Relaxed structures: AgAl3As2Te2

In AgAl3As2Te2, every As atom was replaced by P, Sb or Bi. Each began in the structure of AgAl3As2Te2, and the atoms and the lattice relaxed within its symmetry.

AgAl3Sb2Te2 (P-4m2), relaxed in PBEsol (VASP):
{"group": "P-4m2", "cell": {"a": 4.349, "c": 12.559}, "sites": [["Ag", "1a", 0, 0, 0], ["Al", "1d", 0, 0, 0.5], ["Al", "2f", 0.5, 0.5, 0.2548], ["Sb", "2g", 0, 0.5, 0.3769], ["Te", "2g", 0, 0.5, 0.868]]}

AgAl3Bi2Te2 (P-4m2), relaxed in PBEsol (VASP):
{"group": "P-4m2", "cell": {"a": 4.424, "c": 12.666}, "sites": [["Ag", "1a", 0, 0, 0], ["Al", "1d", 0, 0, 0.5], ["Al", "2f", 0.5, 0.5, 0.2477], ["Bi", "2g", 0, 0.5, 0.3733], ["Te", "2g", 0, 0.5, 0.8724]]}

AgAl3P2Te2 (P-4m2), held on the lattice of AgAl3As2Te2, relaxed in r2SCAN (our DFT code):
{"group": "P-4m2", "cell": {"a": 4.14, "c": 12.414}, "sites": [["Ag", "1a", 0, 0, 0], ["Al", "1d", 0, 0, 0.5], ["Al", "2f", 0.5, 0.5, 0.2877], ["P", "2g", 0, 0.5, 0.394], ["Te", "2g", 0, 0.5, 0.8444]]}

AgAl3P2Te2 (P-4m2), held on the lattice of AgAl3As2Te2, relaxed in PBEsol (VASP):
{"group": "P-4m2", "cell": {"a": 4.14, "c": 12.256}, "sites": [["Ag", "1a", 0, 0, 0], ["Al", "1d", 0, 0, 0.5], ["Al", "2f", 0.5, 0.5, 0.2856], ["P", "2g", 0, 0.5, 0.393], ["Te", "2g", 0, 0.5, 0.849]]}
